Relaxed structures: amorphous B75N15Si10 at 2.356 g/cm³

A learned potential made each cell by melting and quenching, and DFT then relaxed it at 0 K.

A cell of the glass, at a fixed density (B75N15Si10), relaxed in r2SCAN+rVV10:
100
Lattice="9.7169 0 0 0 9.7169 0 0 0 9.7169" pbc="T T T"
B 3.341 5.833 0.267
B 4.673 8.059 0.274
B 0.291 8.467 0.281
B 3.189 8.866 0.33
B 8.337 8.887 0.45
B 5.731 3.162 0.543
Si 8.624 5.387 0.502
B 0.549 6.66 0.505
B 7.961 0.908 0.694
B 6.27 0.41 0.766
B 4.568 0.029 0.852
B 3.905 2.859 1.034
B 5.802 6.975 1.037
B 1.638 9.364 1.013
B 5.081 1.634 1.072
B 4.738 5.601 1.092
Si 9.162 2.395 1.445
N 4.982 4.13 1.46
N 9.425 4.118 1.509
B 7.295 7.928 1.457
B 6.747 1.854 1.612
B 5.709 8.645 1.607
B 7.268 6.188 1.8
B 0.689 7.87 1.808
B 1.775 1.143 1.996
B 3.049 9.545 2.071
B 3.534 1.729 2.349
B 3.163 5.855 2.27
B 1.475 6.38 2.302
B 0.6 4.719 2.542
N 0.598 1.746 2.632
N 6.906 5.437 3.031
Si 8.781 8.119 2.978
Si 5.383 4.574 3.12
N 3.327 8.598 3.197
Si 5.107 8.872 3.443
N 3.881 5.417 3.478
B 2.456 7.47 3.474
Si 6.679 1.895 3.645
B 4.25 2.018 3.933
B 0.12 2.471 3.897
B 0.446 5.91 3.944
B 0.89 4.083 4.007
N 5.308 0.783 4.176
N 5.469 3.198 4.176
B 7.639 5.619 4.229
N 8.816 6.681 4.282
N 6.02 8.018 4.618
B 8.361 2.09 4.734
B 3.456 5.965 4.794
Si 8.867 0.058 4.943
B 1.858 6.739 4.935
B 1.33 5.173 5.246
N 3.54 1.947 5.278
B 1.255 3.517 5.492
B 7.156 8.472 5.492
B 7.22 4.833 5.638
B 8.592 7.474 5.576
B 5.9 3.647 5.679
Si 4.615 0.774 5.852
N 4.448 6.178 5.865
B 7.59 3.119 6.034
Si 5.028 7.754 6.021
B 2.713 2.674 6.122
N 3.867 8.981 6.14
B 1.384 7.721 6.304
B 5.565 5.26 6.366
B 0.741 9.375 6.358
B 0.438 4.566 6.733
B 2.506 8.956 6.701
B 8.415 4.487 6.917
N 6.504 8.451 6.947
B 7.648 7.424 6.983
N 5.749 1.136 7.07
B 6.156 2.59 7.125
B 1.395 3.172 7.133
B 7.2 5.807 7.11
B 9.458 7.997 7.113
B 4.95 3.912 7.299
B 6.5 0.076 7.646
B 1.835 0.45 7.668
B 3.222 3.671 7.691
B 7.683 3.158 7.832
B 1.649 4.803 7.846
B 2.492 2.034 7.936
B 2.243 7.58 7.95
B 0.86 1.705 8.035
B 5.816 5.323 8.154
B 7.552 4.781 8.507
B 6.157 3.618 8.649
B 0.756 7.524 8.637
B 8.842 8.548 8.57
Si 8.764 1.839 8.715
B 7.542 0.186 8.956
B 1.749 9.035 8.977
B 2.629 4.595 9.128
B 1.904 6.171 9.052
B 4.95 6.417 9.23
B 3.417 7.305 9.151
B 2.928 2.979 9.34

A cell of the glass, at a fixed density (B75N15Si10), relaxed in r2SCAN+rVV10:
100
Lattice="9.7169 0 0 0 9.7169 0 0 0 9.7169" pbc="T T T"
B 9.645 0.34 0.031
B 5.54 1.89 0.092
B 9.713 3.093 0.209
N 6.746 7.286 0.336
N 4.286 5.962 0.447
B 9.68 6.828 0.367
B 1.542 5.829 0.478
B 7.074 4.309 0.637
B 6.488 8.779 0.836
B 8.802 4.381 0.982
Si 5.888 5.889 1.015
B 7.989 7.902 1.112
B 0.996 0.266 1.188
B 9.619 1.651 1.203
B 3.092 5.579 1.168
B 2.5 9.324 1.168
B 0.18 5.727 1.601
B 5.146 1.498 1.712
B 0.219 3.078 1.985
B 9.466 7.425 1.964
B 3.858 0.315 2.1
B 5.63 9.528 2.143
B 1.1 8.673 2.274
N 3.12 5.029 2.541
B 9.32 4.515 2.581
Si 6.596 4.057 2.736
B 2.743 8.382 2.654
B 3.726 1.999 2.784
B 6.544 1.105 2.909
N 5.782 5.754 2.852
B 8.035 7.448 2.949
Si 2.281 3.528 2.982
Si 8.622 1.442 3.076
B 5.443 2.455 3.212
N 3.789 7.626 3.243
B 9.312 6.105 3.268
B 4.506 8.921 3.424
Si 4.115 5.986 3.551
B 0.01 9.554 3.609
B 3.306 0.587 3.768
B 7.027 6.172 3.751
B 8.186 4.738 3.857
B 1.686 9.233 3.865
B 6.088 9.426 3.922
B 7.013 8.039 4.203
B 8.905 8.23 4.291
B 4.297 1.977 4.519
B 5.962 1.379 4.618
B 4.643 0.213 4.928
Si 8.556 3.008 4.922
B 0.099 6.084 4.872
B 1.851 0.656 5.045
B 2.044 3.683 4.984
N 6.737 6.907 5.17
N 4.116 5.712 5.274
N 1.761 8.965 5.399
N 9.217 7.356 5.542
B 3.459 2.878 5.721
B 1.859 2.132 5.795
B 6.944 2.142 5.798
B 1.073 4.971 5.775
B 0.569 3.273 5.903
B 3.108 4.816 6.001
Si 5.486 6.165 6.22
B 7.969 6.811 6.33
Si 0.635 8.32 6.474
N 6.413 4.756 6.643
Si 4.03 0.047 6.904
B 7.798 5.17 6.888
B 3.136 1.937 7.179
B 5.74 3.636 7.151
B 1.786 5.73 7.159
B 0.978 2.351 7.347
B 3.954 3.585 7.262
N 9.417 9.455 7.327
B 6.494 2.131 7.427
B 0.408 4.303 7.441
N 1.481 7.241 7.567
N 7.65 7.66 7.588
N 8.656 4.466 7.813
B 3.202 5.068 7.846
N 5.38 6.773 7.893
B 8.324 8.82 8.046
B 0.237 0.936 8.062
B 5.372 0.987 8.184
B 4.963 2.643 8.294
Si 2.925 8.167 8.407
B 1.979 1.67 8.476
B 6.583 7.248 8.477
B 1.635 4.943 8.679
B 4.125 6.331 8.667
B 1.272 3.321 8.836
B 0.856 6.556 8.792
B 7.134 1.515 8.931
B 8.285 3.979 9.121
B 8.853 1.676 9.241
B 6.545 3.102 9.158
B 6.207 0.141 9.344
B 1.807 0.238 9.381
B 7.924 9.551 9.6

A cell of the glass, at a fixed density (B75N15Si10), relaxed in r2SCAN+rVV10:
100
Lattice="9.7169 0 0 0 9.7169 0 0 0 9.7169" pbc="T T T"
B 2.253 2.138 0.116
B 1.236 0.679 0.191
B 7.484 3.437 0.162
B 9.302 5.931 0.276
B 6.169 9.636 0.317
Si 4.424 5.207 0.506
B 0.395 2.284 0.563
B 1.166 5.05 0.72
B 2.554 7.65 0.658
B 3.997 9.1 0.742
B 8.517 8.994 0.913
B 9.459 0.706 1.03
B 2.891 0.84 1.09
N 4.732 3.324 1.186
B 1.48 3.454 1.37
B 0.927 7.813 1.371
B 3.232 2.703 1.483
N 7.195 3.027 1.633
Si 8.001 7.029 1.593
B 2.057 6.264 1.674
B 6.95 9.05 1.66
B 3.853 7.937 1.979
Si 8.693 2.255 2.204
B 4.236 6.086 2.215
B 8.475 0.162 2.335
B 5.891 3.158 2.298
B 3.675 9.648 2.323
B 9.499 8.331 2.491
B 2.987 1.483 2.686
B 2.364 3.309 2.954
B 6.567 7.91 2.988
B 2.989 5.036 3.17
B 5.011 7.254 3.255
B 7.059 9.703 3.338
B 0.619 3.834 3.351
B 1.583 6.048 3.39
B 8.463 7.332 3.604
B 3.701 8.538 3.641
N 9.21 2.944 3.681
N 5.599 3.009 3.748
N 0.403 5.208 3.696
B 3.838 0.596 3.913
B 4.447 5.654 3.91
B 8.868 9.111 3.909
B 2.207 1.64 4.157
B 8.871 5.758 4.209
Si 2.052 7.758 4.324
Si 5.729 1.237 4.391
B 7.406 8.391 4.43
B 4.845 4.062 4.481
B 2.845 5.948 4.707
B 4.116 7.208 4.836
Si 0.567 0.55 4.926
B 8.465 3.421 4.891
N 8.056 4.824 5.066
B 3.106 1.229 5.411
N 4.229 3.712 5.848
B 1.111 8.473 5.835
N 2.291 5.348 5.938
N 8.284 2.525 6.006
B 6.762 8.309 5.954
B 7.079 5.183 6.105
B 9.036 1.317 6.248
B 5.034 7.521 6.3
B 6.139 0.233 6.366
B 2.856 4.141 6.406
N 3.07 0.64 6.684
B 6.592 6.711 6.712
B 9.686 7.529 6.685
B 1.723 9.699 6.819
B 5.055 3.5 6.984
B 8.025 7.653 6.97
B 7.435 2.788 7.133
N 6.54 4.001 7.084
Si 1.163 6.041 7.083
Si 4.399 9.4 7.134
B 7.542 9.404 7.171
N 2.182 3.502 7.55
B 1.275 8.217 7.587
B 8.843 0.6 7.853
B 4.14 7.676 8.021
B 5.526 6.667 8.105
B 9.233 8.494 8.142
B 6.037 0.168 8.215
N 4.474 2.891 8.168
B 0.748 0.117 8.268
B 3.003 2.74 8.411
B 7.759 1.848 8.546
Si 0.827 4.341 8.522
B 2.543 7.268 8.57
B 6.721 4.573 8.655
N 5.649 5.547 9.008
B 4.956 8.815 9.039
N 6.411 1.201 9.245
B 8.993 3.064 9.225
B 8.406 4.703 9.187
Si 5.573 2.721 9.444
B 1.261 8.541 9.511
B 2.556 5.858 9.687
B 9.315 7.715 9.707

A cell of the glass, at a fixed density (B75N15Si10), relaxed in r2SCAN+rVV10:
100
Lattice="9.7169 0 0 0 9.7169 0 0 0 9.7169" pbc="T T T"
B 3.482 1.521 0.09
B 6.312 4.192 0.075
N 2.079 1.225 0.269
N 7.38 0.58 0.604
B 8.878 0.836 0.564
Si 1.154 2.545 0.822
B 7.931 4.172 0.838
N 8.964 6.779 0.788
B 4.552 7.595 0.765
N 3.895 2.629 0.941
Si 7.013 8.582 1.091
B 5.097 3.393 1.183
B 2.217 6.476 1.201
N 9.316 1.973 1.274
B 9.227 5.293 1.409
B 6.704 3.21 1.532
N 3.68 6.659 1.468
N 5.368 8.454 1.657
B 6.785 1.551 1.813
B 9.364 7.674 1.847
B 3.298 2.223 2.249
B 8.264 2.623 2.152
N 8.304 8.491 2.291
B 1.115 5.439 2.366
N 1.891 2.751 2.464
B 1.101 7.262 2.471
B 8.146 4.518 2.622
B 5.287 4.094 2.799
Si 4.527 5.978 2.835
B 5 9.236 2.906
B 5.946 0.964 3.226
B 2.021 4.192 3.231
B 4.092 1.136 3.288
B 6.544 5.084 3.4
B 8.263 9.165 3.553
B 8.769 3.217 3.679
Si 1.636 8.642 3.793
Si 0.812 2.192 3.907
B 3.515 9.299 3.877
B 3.607 4.528 3.966
Si 0.63 6.366 4.126
B 6.634 9.361 4.104
B 0.008 0.123 4.237
B 8.051 4.659 4.418
B 5.832 6.432 4.413
B 5.066 1.901 4.565
B 5.051 3.578 4.62
B 4.034 6.235 4.781
B 6.742 7.788 4.853
B 3.542 0.991 5.003
B 2.061 3.66 4.98
B 6.487 1.046 5.064
B 6.441 4.849 5.053
B 8.81 5.971 5.219
B 3.273 7.698 5.216
B 8.522 3.222 5.425
B 4.168 9.082 5.466
B 2.2 1.964 5.632
B 1.622 7.502 5.609
B 8.26 7.533 5.602
B 0.247 8.642 5.641
B 3.885 4.479 5.695
B 5.986 9.148 5.659
B 7.814 1.765 5.869
B 5 0.777 6.025
B 5.23 5.897 6.018
Si 0.22 1.063 6.119
B 0.759 5.986 6.086
B 5.471 4.192 6.216
B 1.167 4.41 6.292
B 2.602 3.518 6.553
B 9.526 3.62 6.75
B 6.938 8.156 6.652
B 8.995 6.413 6.875
B 8.871 8.191 7.016
B 0.758 7.425 7.103
B 8.092 3.001 7.237
B 8.304 1.307 7.415
B 1.39 3.643 7.826
Si 5.523 1.067 7.943
Si 6.041 3.302 7.888
Si 5.638 6.85 7.903
B 8.894 9.576 8.183
B 8.438 5.703 8.318
B 7.585 8.371 8.3
B 1.658 7.538 8.538
B 7.257 0.352 8.639
B 7.756 4.154 8.668
N 2.315 8.811 8.823
B 3.727 8.985 8.853
N 4.267 0.607 9.044
N 4.596 7.774 8.982
B 6.785 5.722 9.087
N 0.889 3.611 9.17
N 9.712 0.017 9.407
B 1.447 0.103 9.374
B 9.364 4.473 9.425
B 0.2 6.094 9.621
N 1.602 6.534 9.563
B 7.752 7.075 9.559

A cell of the glass, at a fixed density (B75N15Si10), relaxed in r2SCAN+rVV10:
100
Lattice="9.7169 0 0 0 9.7169 0 0 0 9.7169" pbc="T T T"
B 5.367 3.875 0.014
B 7.505 6.102 0.022
N 7.336 1.678 0.096
N 4.493 5.345 0.143
B 6.759 7.704 0.13
B 1.778 4.338 0.568
B 5.722 6.281 0.64
B 1.712 6.195 0.817
B 8.361 7.422 0.904
N 6.41 3.768 1.04
Si 0.798 1.139 1.145
B 3.234 5.272 1.063
B 4.044 2.18 1.175
B 7.117 2.514 1.283
B 4.653 9.392 1.252
B 6.854 5.126 1.356
B 8.506 5.703 1.521
B 3.009 3.528 1.643
B 5.639 7.897 1.591
B 0.347 4.809 1.733
B 1.288 3.111 1.786
B 7.335 8.453 1.935
N 4.28 0.935 1.961
B 5.724 6.061 2.378
B 2.605 6.49 2.419
N 7.653 2.03 2.518
B 8.358 7.092 2.635
B 3.311 4.882 2.763
B 7.341 5.763 2.902
Si 0.634 7.241 3.001
Si 7.948 0.335 3.101
B 6.537 7.407 3.098
Si 0.729 9.601 3.146
B 2.294 3.429 3.211
B 0.575 3.811 3.169
N 4.712 5.234 3.352
B 3.954 0.958 3.451
B 7.975 2.97 3.526
B 1.598 5.246 3.469
B 3.642 7.571 3.541
B 7.272 4.548 4.001
Si 5.492 3.804 4.117
B 2.399 0.484 4.221
B 2.903 2.19 4.203
B 3.886 9.052 4.223
B 5.34 7.743 4.317
B 9.428 2.87 4.362
B 4.399 6.279 4.532
B 4.585 2.199 4.775
B 8.204 3.716 5.039
B 7.167 0.391 5.086
B 1.538 5.701 5.196
B 5.566 8.973 5.544
B 1.865 1.5 5.553
B 0.174 1.649 5.587
B 6.904 4.546 5.643
B 5.629 1.079 5.682
B 3.179 5.954 5.652
B 3.174 2.835 5.83
B 5.888 7.191 5.874
Si 2.574 9.024 5.918
B 9.473 3.318 6.002
B 8.553 0.509 6.207
B 2.468 4.437 6.217
B 0.416 6.44 6.33
B 0.715 4.59 6.355
B 2.071 7.114 6.385
B 7.212 1.524 6.513
B 7.636 3.279 6.588
B 7.018 6.082 6.555
B 8.587 6.756 6.877
B 4.805 0.015 6.968
B 8.836 2.035 7.045
B 2.732 1.64 7.072
B 5.831 8.261 7.241
N 3.304 0.17 7.352
B 6.723 4.552 7.35
B 3.039 5.843 7.378
B 5.828 1.29 7.478
Si 8.553 8.669 7.506
B 9.675 5.505 7.624
Si 4.48 2.689 7.717
B 1.589 4.755 7.856
N 5.342 4.281 8.035
B 1.483 6.487 8.008
B 7.971 5.579 8.146
N 9.434 1.88 8.391
B 4.327 5.354 8.376
Si 1.468 2.123 8.461
N 6.665 8.499 8.478
B 5.549 9.555 8.539
B 3.146 0.151 8.933
N 1.749 3.778 8.925
B 6.111 1.643 9.09
N 1.357 7.1 9.397
N 2.014 0.84 9.549
Si 0.051 8.216 9.509
N 4.389 9.445 9.505
B 8.805 1.481 9.583
N 4.802 2.447 9.599

A cell of the glass, at a fixed density (B75N15Si10), relaxed in r2SCAN+rVV10:
100
Lattice="9.7169 0 0 0 9.7169 0 0 0 9.7169" pbc="T T T"
B 5.861 0.635 0.001
B 0.567 5.749 0.029
B 4.247 2.953 0.141
B 1.476 4.262 0.205
B 5.886 5.277 0.248
N 3.58 7.19 0.248
B 3.185 4.355 0.527
B 4.145 5.762 0.479
N 4.954 9.253 0.525
N 0.425 0.258 0.61
B 2.362 2.732 0.585
Si 9.452 8.32 0.586
B 5.748 2.432 0.902
B 6.701 3.868 1.222
B 6.845 1.132 1.336
B 0.172 4.83 1.461
B 8.51 3.746 1.642
B 3.452 7.047 1.81
B 1.131 0.456 1.898
B 4.811 9.067 1.991
B 2.114 1.938 2.115
B 5.796 5.121 2.084
B 3.209 5.338 2.075
B 5.503 3.328 2.368
B 8.58 2.258 2.501
B 9.066 7.899 2.521
B 1.552 5.196 2.626
N 3.888 8.1 2.647
B 7.67 0.811 2.706
B 6.233 9.676 2.673
B 0.634 1.832 2.97
B 7.238 8.334 3.046
Si 9.473 6.028 3.157
B 4.51 4.605 3.253
Si 6.789 6.404 3.263
B 0.779 9.18 3.288
B 1.87 2.781 3.574
B 8.744 9.106 3.604
B 9.05 1.086 3.744
B 2.629 4.395 3.712
Si 3.474 1.506 3.762
B 4.974 2.884 3.902
B 3.47 8.038 4.15
B 1.388 5.642 4.307
B 7.998 5.454 4.514
B 1.778 8.599 4.649
Si 6.875 3.184 4.728
Si 6.139 9.403 4.652
B 4.103 4.125 4.838
B 2.61 3.15 5.006
B 2.308 6.891 4.999
B 3.178 9.615 4.974
B 9.573 5.341 5.122
B 8.419 1.913 5.186
B 5.055 5.471 5.266
B 4.132 6.901 5.414
B 4.568 8.594 5.419
Si 8.476 9.588 5.508
B 6.702 5.001 5.63
B 6.891 1.169 5.72
B 8.201 5.825 6.288
B 1.357 7.745 6.284
B 1.973 9.364 6.333
B 8.874 2.937 6.438
B 2.447 3.106 6.741
B 9.362 4.546 6.696
B 2.891 6.666 6.678
B 3.706 9.483 6.682
B 7.59 4.093 6.914
N 1.001 0.6 6.993
N 8.181 7.133 7.042
B 4.337 7.828 6.998
B 9.385 7.989 6.951
N 6.623 1.443 7.111
Si 3.531 4.771 7.188
B 1.447 1.895 7.264
B 0.646 3.347 7.318
B 9.434 0.008 7.432
N 4.242 0.926 7.408
B 2.636 8.184 7.537
B 7.811 2.17 7.719
B 3.249 1.814 7.941
B 5.59 0.99 7.958
N 5.378 7.796 8.159
N 7.248 3.506 8.351
Si 7.08 7.351 8.427
N 8.595 0.983 8.491
B 0.341 4.516 8.508
B 4.527 4.532 8.988
B 2.265 7.574 9.103
B 0.592 2.932 9.199
B 7.575 0.174 9.33
N 3.222 2.032 9.33
B 5.989 3.573 9.291
N 7.109 5.924 9.367
B 4.663 8.139 9.403
N 7.895 8.504 9.446
B 0.006 1.351 9.463
Si 8.271 4.624 9.454
N 0.944 7.182 9.637
